Relaxed structures from a DFT study of these cases:
- bis(ethylcyclopentadienyl)ruthenium adsorbed on a full inhibitor layer of acetic acid (bound by AcOH + OH* → C2H3O2* + H2O; 5.6 per nm²) on Cu2O(100) with 5.6 bridging OH per nm² (a model of copper's native oxide)
- the reaction Ru(EtCp)2 → C14H17Ru* + H* (by C-H scission; Ru(EtCp)2 = bis(ethylcyclopentadienyl)ruthenium) at a full inhibitor layer of acetic acid (bound by AcOH + OH* → C2H3O2* + H2O; 5.6 per nm²) on Cu2O(100) with 5.6 bridging OH per nm² (a model of copper's native oxide)
- the reaction [C2H3O2]* + Ru(EtCp)2 → EtCp* + [C2H3O2]Ru(EtCp)* (Ru(EtCp)2 = bis(ethylcyclopentadienyl)ruthenium) at a full inhibitor layer of acetic acid (bound by AcOH + OH* → C2H3O2* + H2O; 5.6 per nm²) on Cu2O(100) with 5.6 bridging OH per nm² (a model of copper's native oxide)
- bis(ethylcyclopentadienyl)ruthenium adsorbed on a full inhibitor layer of acetic acid (bound by AcOH + OH* → C2H3O2* + H2O; 5.6 per nm²), less one molecule per cell, on Cu2O(100) with 5.6 bridging OH per nm² (a model of copper's native oxide)
- the reaction Ru(EtCp)2 → C14H17Ru* + H* (by C-H scission, and then H2O leaves to the gas; Ru(EtCp)2 = bis(ethylcyclopentadienyl)ruthenium) at a full inhibitor layer of acetic acid (bound by AcOH + OH* → C2H3O2* + H2O; 5.6 per nm²), less one molecule per cell, on Cu2O(100) with 5.6 bridging OH per nm² (a model of copper's native oxide)
- the reaction [C2H3O2]* + Ru(EtCp)2 → EtCp* + [C2H3O2]Ru(EtCp)* (Ru(EtCp)2 = bis(ethylcyclopentadienyl)ruthenium) at a full inhibitor layer of acetic acid (bound by AcOH + OH* → C2H3O2* + H2O; 5.6 per nm²), less one molecule per cell, on Cu2O(100) with 5.6 bridging OH per nm² (a model of copper's native oxide)

They can include metastable forms and reference structures, such as a clean host or a free molecule. Learned potentials proposed many of the starting structures, and made any amorphous part.

A slab (C30Cu64H50O48Ru), relaxed in r2SCAN+rVV10 with the first 56 atoms held:
193
Lattice="11.9648 0 0 0 11.9648 0 0 0 32.5" pbc="T T F"
H 2.984 0.804 6.008
H 8.967 0.816 6.012
H 5.975 3.802 6.002
H 11.955 3.81 6.005
H 2.991 6.791 6.003
H 8.97 6.787 6
H 5.982 9.79 6.003
H 11.963 9.783 6.015
O 5.976 2.989 6.521
O 11.957 2.994 6.521
O 2.989 5.976 6.522
O 8.971 5.975 6.521
O 5.98 8.975 6.521
O 11.962 8.967 6.53
O 2.984 11.954 6.526
O 8.966 11.963 6.525
Cu 1.565 0.014 7.71
Cu 4.402 0.014 7.711
Cu 7.549 0.019 7.711
Cu 10.384 0.017 7.71
Cu 1.411 3.013 7.706
Cu 4.558 3.011 7.706
Cu 7.394 3.013 7.707
Cu 10.54 3.014 7.707
Cu 1.57 6.001 7.707
Cu 4.406 5.999 7.708
Cu 7.552 5.999 7.706
Cu 10.388 6.001 7.708
Cu 1.416 8.988 7.714
Cu 4.563 8.997 7.707
Cu 7.397 8.995 7.708
Cu 10.542 8.988 7.713
O 5.975 0.001 8.656
O 2.984 2.989 8.651
O 8.967 2.991 8.653
O 5.98 5.982 8.652
O 11.962 5.983 8.652
O 2.992 8.972 8.655
O 8.968 8.971 8.656
O 11.957 11.963 8.655
Cu 2.983 1.487 9.713
Cu 5.978 1.505 9.71
Cu 8.969 1.488 9.714
Cu 11.959 1.503 9.708
Cu 2.985 4.491 9.708
Cu 5.98 4.481 9.716
Cu 8.97 4.493 9.71
Cu 11.96 4.482 9.714
Cu 2.989 7.469 9.715
Cu 5.978 7.486 9.708
Cu 8.969 7.469 9.718
Cu 11.961 7.485 9.71
Cu 2.986 10.476 9.71
Cu 5.977 10.463 9.717
Cu 8.969 10.476 9.71
Cu 11.958 10.46 9.715
O 2.98 0.002 10.786
O 9.022 0.001 10.781
O 0.045 2.993 10.8
O 5.946 2.99 10.786
O 2.952 5.969 10.783
O 8.975 5.969 10.789
O 5.943 8.972 10.802
O 11.936 8.973 10.8
Cu 7.484 2.901 11.788
Cu 10.5 2.944 11.848
Cu 7.467 6.055 11.839
Cu 7.475 8.908 11.813
Cu 1.51 0.033 11.879
Cu 10.456 0.017 11.928
Cu 1.511 2.906 11.912
Cu 4.462 2.894 11.869
Cu 10.451 5.935 11.883
Cu 1.476 5.953 11.872
Cu 4.433 6.063 11.858
Cu 10.423 8.933 11.85
Cu 1.466 8.974 11.868
Cu 4.438 8.962 11.866
Cu 4.455 11.83 11.871
Cu 7.553 11.805 11.864
O 8.974 2.752 12.847
O 6.008 11.661 12.842
O 0.024 0.095 12.948
O 11.955 5.963 12.944
O 5.951 6.2 12.869
O 8.93 8.883 12.906
O 2.95 9.033 12.924
O 3.005 2.732 12.978
Cu 5.99 4.499 13.574
Cu 9.077 10.722 13.581
Cu 2.929 10.864 13.631
Cu 6.131 1.324 13.676
Cu 8.878 4.348 13.766
Cu 2.918 7.449 13.823
Cu 2.879 4.345 13.861
Cu 11.768 4.441 13.937
Cu 8.907 7.335 13.863
Cu 11.741 7.51 13.898
Cu 11.633 10.538 13.904
Cu 8.987 1.282 14.015
Cu 11.865 1.56 14.024
Cu 5.801 7.488 14.178
Cu 2.885 1.412 14.271
Cu 5.416 10.744 14.308
O 6.11 2.923 14.596
O 8.827 5.818 14.926
O 2.709 5.91 14.857
O 11.461 9.009 14.949
O 11.702 3.02 15.132
O 8.171 10.59 15.318
O 1.976 10.724 15.334
O 8.88 0.69 15.789
C 5.532 3.099 15.794
O 5.787 8.125 15.892
O 2.77 0.737 16
O 4.792 4.05 15.963
O 4.95 10.209 15.996
C 8.31 5.582 16.144
C 8.412 11.523 16.128
C 2.612 6.075 16.179
C 2.284 11.545 16.236
C 11.334 9.18 16.269
C 11.334 3.197 16.415
H 2.115 3.981 16.37
O 7.88 4.485 16.426
C 5.305 9.108 16.515
H 11.267 7.05 16.622
H 8.51 7.687 16.624
H 5.29 1.184 16.675
H 6.943 1.844 16.746
O 2.812 7.17 16.675
O 11.044 10.268 16.725
H 11.111 1.092 16.799
C 5.886 2.091 16.832
O 10.966 4.283 16.804
C 2.174 4.887 16.973
C 8.362 6.724 17.112
C 11.629 7.967 17.093
H 0.753 7.884 17.174
C 11.513 1.986 17.276
H 0.623 1.834 17.422
H 1.189 5.111 17.389
C 8.102 11.302 17.579
H 7.442 6.732 17.692
C 2.057 11.15 17.662
H 7.022 11.177 17.685
H 5.66 2.504 17.813
H 2.868 4.724 17.798
H 5.192 5.306 17.837
H 9.192 6.523 17.793
H 2.325 10.101 17.784
H 8.584 10.382 17.905
H 0.989 11.238 17.875
C 5.129 8.96 17.995
H 3.187 2.233 18.085
H 11.204 8.079 18.088
H 8.437 0.173 18.188
H 11.038 2.146 18.241
H 4.284 8.288 18.153
H 2.618 11.782 18.347
H 6.006 8.485 18.436
H 4.931 9.919 18.467
C 5.248 5.348 18.915
C 3.276 2.28 19.161
H 7.131 4.225 19.337
H 3.417 6.499 19.489
H 5.131 1.09 19.557
C 6.274 4.761 19.717
H 1.496 3.493 19.782
C 4.31 5.971 19.794
C 4.309 1.674 19.943
C 2.383 2.942 20.059
Ru 4.358 3.839 20.236
C 5.97 5.032 21.088
C 4.745 5.775 21.145
C 4.07 1.964 21.325
H 6.534 0.554 21.446
C 2.872 2.746 21.388
H 6.778 2.258 21.822
H 6.56 4.739 21.943
H 4.423 8.422 21.88
C 6.359 1.323 22.2
H 3.018 6.364 22.23
H 2.418 3.122 22.293
C 4.101 6.332 22.372
C 4.873 1.486 22.495
C 4.62 7.732 22.703
H 4.464 0.528 22.838
H 5.698 7.716 22.871
H 6.907 1.035 23.098
H 4.287 5.661 23.216
H 4.733 2.19 23.321
H 4.14 8.127 23.601

A slab (C30Cu64H50O48Ru), relaxed in r2SCAN+rVV10 with the first 56 atoms held:
193
Lattice="11.9648 0 0 0 11.9648 0 0 0 32.5" pbc="T T F"
H 2.984 0.804 6.008
H 8.967 0.816 6.012
H 5.975 3.802 6.002
H 11.955 3.81 6.005
H 2.991 6.791 6.003
H 8.97 6.787 6
H 5.982 9.79 6.003
H 11.963 9.783 6.015
O 5.976 2.989 6.521
O 11.957 2.994 6.521
O 2.989 5.976 6.522
O 8.971 5.975 6.521
O 5.98 8.975 6.521
O 11.962 8.967 6.53
O 2.984 11.954 6.526
O 8.966 11.963 6.525
Cu 1.565 0.014 7.71
Cu 4.402 0.014 7.711
Cu 7.549 0.019 7.711
Cu 10.384 0.017 7.71
Cu 1.411 3.013 7.706
Cu 4.558 3.011 7.706
Cu 7.394 3.013 7.707
Cu 10.54 3.014 7.707
Cu 1.57 6.001 7.707
Cu 4.406 5.999 7.708
Cu 7.552 5.999 7.706
Cu 10.388 6.001 7.708
Cu 1.416 8.988 7.714
Cu 4.563 8.997 7.707
Cu 7.397 8.995 7.708
Cu 10.542 8.988 7.713
O 5.975 0.001 8.656
O 2.984 2.989 8.651
O 8.967 2.991 8.653
O 5.98 5.982 8.652
O 11.962 5.983 8.652
O 2.992 8.972 8.655
O 8.968 8.971 8.656
O 11.957 11.963 8.655
Cu 2.983 1.487 9.713
Cu 5.978 1.505 9.71
Cu 8.969 1.488 9.714
Cu 11.959 1.503 9.708
Cu 2.985 4.491 9.708
Cu 5.98 4.481 9.716
Cu 8.97 4.493 9.71
Cu 11.96 4.482 9.714
Cu 2.989 7.469 9.715
Cu 5.978 7.486 9.708
Cu 8.969 7.469 9.718
Cu 11.961 7.485 9.71
Cu 2.986 10.476 9.71
Cu 5.977 10.463 9.717
Cu 8.969 10.476 9.71
Cu 11.958 10.46 9.715
O 9.024 -0.001 10.783
O 0.043 2.995 10.796
O 5.906 2.991 10.788
O 2.96 5.977 10.778
O 9.004 5.969 10.788
O 5.971 8.972 10.803
O 11.925 8.973 10.797
O 3.006 11.959 10.795
Cu 7.434 2.889 11.798
Cu 10.487 2.936 11.827
Cu 7.485 6.034 11.821
Cu 4.464 6.077 11.819
Cu 7.487 8.91 11.838
Cu 4.534 11.878 11.817
Cu 10.48 0.059 11.902
Cu 1.524 2.909 11.885
Cu 4.415 2.89 11.869
Cu 10.479 5.945 11.887
Cu 1.486 5.984 11.862
Cu 10.416 8.935 11.853
Cu 4.488 9.026 11.892
Cu 1.453 9.058 11.857
Cu 7.567 11.848 11.892
Cu 1.578 0.058 11.958
O 8.95 2.706 12.808
O 5.972 6.188 12.844
O 0.031 0.221 12.944
O 8.943 8.899 12.931
O 2.956 9.201 12.895
O 6.031 11.695 12.877
O 2.971 2.718 12.985
O 0.017 6.002 12.953
Cu 5.921 4.52 13.628
Cu 9.135 10.76 13.562
Cu 8.909 4.335 13.674
Cu 3.002 4.377 13.746
Cu 2.985 7.56 13.724
Cu 3.415 0.945 13.767
Cu 6.013 1.358 13.756
Cu 11.728 4.493 13.948
Cu 8.844 7.353 13.88
Cu 11.798 7.577 13.865
Cu 11.701 10.642 13.881
Cu 8.854 1.306 14.049
Cu 11.643 1.631 14.047
Cu 5.76 7.597 14.031
Cu 2.528 10.519 14.128
Cu 5.203 10.891 14.314
O 5.965 2.962 14.689
O 2.932 5.965 14.708
O 8.771 5.787 14.865
O 11.579 9.099 14.899
O 11.485 3.096 15.148
O 8.232 10.494 15.281
O 3.02 1.188 15.665
O 5.669 8.237 15.748
O 1.882 11.227 15.716
O 8.597 0.674 15.783
C 5.718 3.269 15.973
C 2.728 6.149 16.015
O 4.775 10.283 16.006
C 8.444 5.369 16.096
C 8.298 11.443 16.099
C 11.259 9.206 16.201
C 2.323 0.323 16.258
H 2.668 4.001 16.29
O 8.432 4.178 16.338
O 5.441 4.417 16.262
C 11.281 3.368 16.446
H 10.811 7.114 16.397
C 5.151 9.152 16.441
O 2.648 7.284 16.455
H 5.419 1.233 16.564
H 8.314 7.429 16.743
O 10.982 10.285 16.678
H 11.172 1.245 16.865
C 5.866 2.151 16.948
O 11.385 4.507 16.853
C 2.573 4.927 16.859
C 11.316 7.912 16.945
H 0.399 7.613 17.036
H 6.937 1.986 17.084
C 8.069 6.425 17.085
H 6.987 6.356 17.223
C 10.886 2.204 17.294
H 1.591 4.972 17.329
H 9.796 2.229 17.358
C 7.968 11.18 17.539
H 3.338 4.945 17.635
C 2.007 0.525 17.709
H 6.885 11.258 17.664
H 8.28 10.172 17.807
H 5.411 2.427 17.897
H 10.897 8.026 17.942
C 5.001 8.884 17.91
H 1.043 0.086 17.955
H 2.045 1.58 17.972
H 8.552 6.204 18.038
H 4.503 7.925 18.042
H 8.448 11.91 18.187
H 11.296 2.324 18.296
H 2.765 11.956 18.29
H 5.995 8.813 18.357
H 4.43 9.669 18.4
H 2.019 8.067 18.641
H 0.131 9.993 18.781
H 11.016 5.865 19.178
H 0.587 4.092 19.352
C 1.725 8.605 19.532
C 0.734 9.633 19.602
H 1.826 5.275 19.737
H 9.371 7.897 19.875
C 1.306 4.394 20.117
H 2.031 3.587 20.241
C 10.921 6.3 20.164
C 10.049 7.372 20.531
H 3.365 6.616 20.575
C 2.289 8.426 20.837
Ru 0.138 7.986 20.899
H 4.369 8.011 20.893
C 0.676 10.092 20.953
C 3.431 7.522 21.185
C 11.636 5.881 21.332
H 0.026 10.866 21.333
C 0.612 4.721 21.431
C 1.63 9.349 21.713
H 0.051 3.843 21.776
C 10.221 7.625 21.927
H 1.354 4.928 22.207
C 11.201 6.709 22.417
H 9.699 8.37 22.507
C 3.499 7.154 22.662
H 4.283 6.419 22.847
H 1.824 9.468 22.768
H 2.547 6.74 22.999
H 3.716 8.03 23.277
H 11.547 6.636 23.437

A slab (C30Cu64H50O48Ru), relaxed in r2SCAN+rVV10 with the first 56 atoms held:
193
Lattice="11.9648 0 0 0 11.9648 0 0 0 32.5" pbc="T T F"
H 2.984 0.804 6.008
H 8.967 0.816 6.012
H 5.975 3.802 6.002
H 11.955 3.81 6.005
H 2.991 6.791 6.003
H 8.97 6.787 6
H 5.982 9.79 6.003
H 11.963 9.783 6.015
O 5.976 2.989 6.521
O 11.957 2.994 6.521
O 2.989 5.976 6.522
O 8.971 5.975 6.521
O 5.98 8.975 6.521
O 11.962 8.967 6.53
O 2.984 11.954 6.526
O 8.966 11.963 6.525
Cu 1.565 0.014 7.71
Cu 4.402 0.014 7.711
Cu 7.549 0.019 7.711
Cu 10.384 0.017 7.71
Cu 1.411 3.013 7.706
Cu 4.558 3.011 7.706
Cu 7.394 3.013 7.707
Cu 10.54 3.014 7.707
Cu 1.57 6.001 7.707
Cu 4.406 5.999 7.708
Cu 7.552 5.999 7.706
Cu 10.388 6.001 7.708
Cu 1.416 8.988 7.714
Cu 4.563 8.997 7.707
Cu 7.397 8.995 7.708
Cu 10.542 8.988 7.713
O 5.975 0.001 8.656
O 2.984 2.989 8.651
O 8.967 2.991 8.653
O 5.98 5.982 8.652
O 11.962 5.983 8.652
O 2.992 8.972 8.655
O 8.968 8.971 8.656
O 11.957 11.963 8.655
Cu 2.983 1.487 9.713
Cu 5.978 1.505 9.71
Cu 8.969 1.488 9.714
Cu 11.959 1.503 9.708
Cu 2.985 4.491 9.708
Cu 5.98 4.481 9.716
Cu 8.97 4.493 9.71
Cu 11.96 4.482 9.714
Cu 2.989 7.469 9.715
Cu 5.978 7.486 9.708
Cu 8.969 7.469 9.718
Cu 11.961 7.485 9.71
Cu 2.986 10.476 9.71
Cu 5.977 10.463 9.717
Cu 8.969 10.476 9.71
Cu 11.958 10.46 9.715
O 2.975 0 10.795
O 0.025 2.994 10.79
O 5.968 2.994 10.779
O 2.99 5.976 10.785
O 8.963 5.975 10.785
O 6.004 8.972 10.807
O 11.913 8.97 10.795
O 8.981 11.956 10.801
Cu 7.466 2.85 11.816
Cu 10.491 2.87 11.839
Cu 10.451 5.936 11.848
Cu 7.474 6.067 11.847
Cu 1.448 8.987 11.849
Cu 1.495 0.027 11.879
Cu 10.472 0.016 11.867
Cu 1.5 3.002 11.878
Cu 4.489 3 11.851
Cu 1.503 5.975 11.851
Cu 4.47 6.107 11.856
Cu 4.507 9.011 11.872
Cu 7.481 8.977 11.905
Cu 10.459 9.037 11.917
Cu 4.467 11.908 11.865
Cu 7.501 11.86 11.88
O 8.967 2.657 12.833
O 11.958 0.062 12.94
O 3.009 2.996 12.923
O 11.958 5.962 12.887
O 5.976 6.247 12.884
O 2.968 9.022 12.875
O 5.98 11.798 12.899
O 8.97 9.017 12.989
Cu 9.047 4.317 13.639
Cu 5.944 4.584 13.676
Cu 6.009 1.433 13.792
Cu 0.012 7.514 13.846
Cu 2.923 1.454 13.894
Cu 11.94 4.436 13.892
Cu 2.99 4.524 13.914
Cu 8.972 7.412 13.899
Cu 2.956 7.483 13.852
Cu 2.821 10.505 13.936
Cu 11.948 10.472 13.889
Cu 11.952 1.545 14.006
Cu 9.106 1.338 14.116
Cu 6.209 7.57 14.154
Cu 5.576 10.536 14.181
Cu 8.393 10.133 14.32
O 6.003 3.028 14.727
O 9.029 5.799 14.817
O 2.721 0.016 15.048
O 2.953 6.017 14.988
O 11.931 8.977 14.976
O 11.954 3.028 15.102
O 9.319 0.691 15.82
O 6.376 8.13 15.899
O 5.104 9.97 15.877
C 5.973 3.322 16.036
C 8.83 5.306 16.049
O 8.047 10.815 15.992
O 8.821 4.098 16.202
C 3.104 6.247 16.296
C 11.588 9.031 16.272
C 2.853 0.244 16.364
C 11.86 3.305 16.409
O 5.781 4.469 16.385
H 5.981 1.224 16.543
H 11.346 6.9 16.472
C 5.704 9.032 16.477
C 8.712 11.772 16.487
H 3.001 4.117 16.68
O 3.271 7.388 16.689
O 3.203 1.338 16.759
O 11.806 4.458 16.785
O 11.212 10.073 16.769
H 11.473 1.233 16.854
H 8.847 7.304 16.877
H 2.788 10.116 16.854
C 6.258 2.19 16.967
C 11.784 7.746 17.004
H 7.337 2.214 17.144
H 0.895 7.555 17.055
C 2.965 5.071 17.203
C 8.6 6.28 17.154
C 2.439 11.074 17.241
C 11.896 2.12 17.321
H 1.345 11.05 17.257
H 7.536 6.235 17.397
H 0.98 1.928 17.57
H 1.998 5.166 17.703
H 5.738 2.347 17.908
H 3.752 5.107 17.954
H 9.169 5.956 18.024
H 11.396 7.812 18.017
C 5.652 8.986 17.972
C 8.793 11.843 17.982
H 11.363 2.359 18.239
H 9.108 0.866 18.309
H 5.369 7.983 18.291
H 9.532 11.104 18.302
H 2.799 11.231 18.255
H 6.655 9.195 18.352
H 4.949 9.715 18.365
H 7.831 11.579 18.419
H 2.352 7.973 18.768
H 11.467 5.463 19.117
H 0.414 9.814 19.229
H 1.202 3.802 19.38
C 2.04 8.353 19.731
H 9.809 7.507 19.752
C 1.034 9.337 19.975
C 11.302 5.866 20.107
H 2.425 4.751 20.218
C 1.738 3.911 20.324
H 3.867 6.412 20.294
C 10.419 6.941 20.441
H 2.321 3.001 20.482
Ru 0.469 7.511 21.012
C 2.63 7.985 20.981
C 3.823 7.098 21.145
H 4.727 7.717 21.076
C 11.896 5.383 21.318
C 0.994 9.581 21.382
C 0.774 4.157 21.474
H 0.102 3.295 21.573
C 10.469 7.134 21.855
H 0.341 10.276 21.888
C 1.972 8.744 22.002
H 1.32 4.218 22.42
C 11.384 6.18 22.39
H 9.91 7.867 22.415
H 4.71 5.649 22.493
C 3.849 6.318 22.452
H 2.941 5.724 22.559
H 2.191 8.711 23.058
H 3.91 6.988 23.311
H 11.631 6.053 23.434

A slab (C16Cu64H32O48), relaxed in r2SCAN+rVV10 with the first 56 atoms held:
160
Lattice="11.9648 0 0 0 11.9648 0 0 0 25" pbc="T T F"
H 2.984 0.804 6.008
H 8.967 0.816 6.012
H 5.975 3.802 6.002
H 11.955 3.81 6.005
H 2.991 6.791 6.003
H 8.97 6.787 6
H 5.982 9.79 6.003
H 11.963 9.783 6.015
O 5.976 2.989 6.521
O 11.957 2.994 6.521
O 2.989 5.976 6.522
O 8.971 5.975 6.521
O 5.98 8.975 6.521
O 11.962 8.967 6.53
O 2.984 11.954 6.526
O 8.966 11.963 6.525
Cu 1.565 0.014 7.71
Cu 4.402 0.014 7.711
Cu 7.549 0.019 7.712
Cu 10.384 0.017 7.71
Cu 1.411 3.013 7.706
Cu 4.558 3.011 7.706
Cu 7.394 3.013 7.707
Cu 10.54 3.014 7.707
Cu 1.57 6.001 7.707
Cu 4.406 5.999 7.708
Cu 7.552 5.999 7.706
Cu 10.388 6.001 7.708
Cu 1.416 8.988 7.714
Cu 4.563 8.997 7.707
Cu 7.397 8.995 7.708
Cu 10.542 8.988 7.713
O 5.975 0.001 8.656
O 2.984 2.989 8.651
O 8.967 2.991 8.653
O 5.98 5.982 8.652
O 11.962 5.983 8.652
O 2.992 8.972 8.655
O 8.968 8.971 8.656
O 11.957 11.963 8.655
Cu 2.983 1.487 9.713
Cu 5.978 1.505 9.71
Cu 8.969 1.488 9.714
Cu 11.959 1.503 9.708
Cu 2.985 4.491 9.708
Cu 5.98 4.481 9.716
Cu 8.97 4.493 9.71
Cu 11.96 4.482 9.714
Cu 2.989 7.469 9.715
Cu 5.978 7.486 9.708
Cu 8.969 7.469 9.718
Cu 11.961 7.485 9.71
Cu 2.986 10.476 9.71
Cu 5.977 10.463 9.717
Cu 8.969 10.476 9.71
Cu 11.958 10.46 9.715
O 9.017 -0.001 10.783
O 0.053 2.995 10.794
O 5.9 2.992 10.791
O 2.967 5.974 10.78
O 8.997 5.967 10.788
O 5.977 8.973 10.8
O 11.92 8.974 10.797
O 3.004 11.96 10.794
Cu 7.432 2.878 11.795
Cu 10.494 2.917 11.817
Cu 4.463 6.088 11.833
Cu 7.481 6.052 11.825
Cu 7.495 8.914 11.829
Cu 1.457 9.034 11.846
Cu 4.525 11.885 11.824
Cu 10.479 0.019 11.896
Cu 1.52 2.907 11.905
Cu 4.41 2.898 11.877
Cu 1.49 6.034 11.86
Cu 10.479 5.979 11.878
Cu 10.419 8.945 11.864
Cu 4.49 9.011 11.877
Cu 7.558 11.85 11.89
Cu 1.574 0.022 11.952
O 8.956 2.675 12.794
O 0.028 0.129 12.944
O 0.016 6.086 12.942
O 5.973 6.223 12.857
O 8.939 8.897 12.933
O 2.962 9.146 12.883
O 6.024 11.716 12.881
O 2.971 2.72 13.002
Cu 5.919 4.546 13.622
Cu 9.115 10.757 13.564
Cu 8.939 4.305 13.655
Cu 2.961 7.519 13.743
Cu 3.382 0.937 13.781
Cu 5.996 1.379 13.757
Cu 2.961 4.364 13.795
Cu 11.81 4.516 13.86
Cu 8.884 7.337 13.864
Cu 11.658 10.591 13.935
Cu 11.692 1.589 13.991
Cu 11.753 7.597 13.951
Cu 8.858 1.299 14.059
Cu 5.719 7.591 14.079
Cu 2.521 10.479 14.091
Cu 5.185 10.908 14.307
O 5.958 2.988 14.684
O 8.82 5.762 14.832
O 2.88 5.946 14.765
O 11.589 3.093 15.039
O 11.508 9.091 15.017
O 8.21 10.489 15.279
O 2.967 1.128 15.684
O 1.852 11.154 15.682
O 8.588 0.665 15.791
O 5.592 8.241 15.79
C 5.732 3.307 15.967
O 4.76 10.32 16.003
C 8.488 5.375 16.071
C 2.648 6.171 16.061
C 8.273 11.436 16.1
C 2.286 0.236 16.254
C 11.373 3.408 16.328
O 8.471 4.192 16.347
O 5.477 4.461 16.253
C 11.247 9.259 16.326
H 2.468 4.043 16.404
O 2.529 7.318 16.455
C 5.1 9.187 16.46
H 5.309 1.311 16.599
H 10.985 7.138 16.632
O 11.475 4.56 16.691
H 8.434 7.447 16.688
O 10.965 10.355 16.761
H 11.348 1.308 16.851
C 5.861 2.188 16.943
H 6.922 1.93 17.002
C 2.572 4.977 16.958
C 8.103 6.463 17.02
H 7.01 6.466 17.061
C 11.378 8.016 17.146
H 9.883 2.222 17.179
C 10.975 2.268 17.206
H 0.48 7.832 17.302
H 3.502 4.934 17.526
C 7.915 11.175 17.533
H 1.732 5.105 17.637
C 1.981 0.378 17.715
H 6.851 11.39 17.663
H 8.094 10.131 17.778
H 5.502 2.506 17.918
C 4.875 8.947 17.922
H 1.946 1.427 18.004
H 8.489 6.23 18.011
H 3.903 8.457 18.017
H 1.056 11.828 17.965
H 10.887 8.151 18.107
H 11.292 2.463 18.229
H 8.484 11.825 18.194
H 5.633 8.274 18.317
H 2.798 11.864 18.262
H 4.859 9.883 18.474
